Tetragonal RbK2CuSe2 from first principles

RbK2CuSe2 was modelled from RbLi2CuSe2 (I4mm; itself a constructed crystal) by replacing Li by K.

VASP relaxed the cell in PBEsol, with PBE PAW potentials (K_sv, Cu, Se, Rb_sv), a 520 eV cutoff, Gaussian smearing of 0.02 eV. That geometry also served for the hybrid HSE06 (VASP). A copy was also relaxed with the machine-learned potential PET-MAD-S 1.6.

Computing times, on virtual CPUs of a shared Intel Xeon server
Method | k-points | One run
PBEsol (VASP) | 5×5×5 | 2.3 min on 1 CPU
r2SCAN (VASP) | 5×5×5 | 5 min on 2 CPUs
SCAN+rVV10 (VASP) | 5×5×5 | 5.6 min on 8 CPUs
B3LYP (VASP) | 3×3×3 | 4.3 min on 2 CPUs
HSE06 (VASP) | 3×3×3 | 4.3 min on 2 CPUs
HSE06+BSE (VASP) | 5×5×5 | 36 min on 16 CPUs
PET-MAD-S 1.6 | n/a | under 1 s on 1 CPU
One run is the wall time to compute the 6-atom cell from scratch, at fixed geometry with those k-points, plus any analysis of its bands, orbitals and charges, which differs between methods. The time of a method with +BSE in its name includes its semilocal bands and screening, but not the run whose gap it borrows.

A machine-learned potential finds that this structure, once disturbed, distorts and gains at least 50 meV per atom. Optical values are for the mean permittivity over polarisations, from direct transitions, broadened by 0.1 eV or more, and lack excitons, local fields and phonons. They have a k-mesh of their own (8×8×8), which can leave them a few per cent off. For HSE06 they come from its own bands, often on a coarser mesh. The onset of absorption is not the band gap. In tests on known crystals, it was typically 23% too low in PBEsol and 8% too low in r2SCAN, but 9% too high with the hybrid HSE06. In tests on transparent crystals, the index at 589 nm was typically 11% too high in PBEsol and 6% too high in r2SCAN, and 3 or 4% off with the hybrid HSE06.

Property | Method and value
Band gap (eV) | PBEsol gives 1.48, HSE06 gives 2.60
Formation energy (eV/atom) | PBEsol gives −0.789, PET-MAD-S 1.6 gives −0.994
Volume per atom (Å³) | PBEsol gives 37.36, PET-MAD-S 1.6 gives 37.32
Onset of strong absorption (10 per μm), in eV | PBEsol gives 3.04, HSE06 gives 4.09
Reflectance at 589 nm (%) | PBEsol gives 14.4, HSE06 gives 9.6
Refractive index at 589 nm | PBEsol gives 2.22, HSE06 gives 1.90

In PBEsol the gap is direct; the valence edge is mainly Cu d and Se p; the conduction edge is mainly Cu d and Se s. Excitons were added by the Bethe-Salpeter equation (HSE06+BSE, in VASP), on r2SCAN bands moved rigidly to the gap of HSE06. In tests, such excitons' binding energies lay 10 to 90% above those of published calculations. The ions are held still. In a polar crystal their screening weakens the real binding, at times severalfold if it is well under 1 eV. In HSE06+BSE, the lowest direct exciton's binding energy is 0.71 eV. The binding energy counts from the smallest direct gap, and that exciton is dark or weak.

At 0 K, PBEsol finds it unstable against strain.

data_RbK2CuSe2
_symmetry_space_group_name_H-M 'I4/mmm'
_symmetry_Int_Tables_number 139
_cell_length_a 5.323
_cell_length_b 5.323
_cell_length_c 15.823
_cell_angle_alpha 90
_cell_angle_beta 90
_cell_angle_gamma 90
loop_
_atom_site_label
_atom_site_fract_x
_atom_site_fract_y
_atom_site_fract_z
K1 0 0.5 0.25
Cu1 0 0 0.5
Se1 0 0 0.3602
Rb1 0 0 0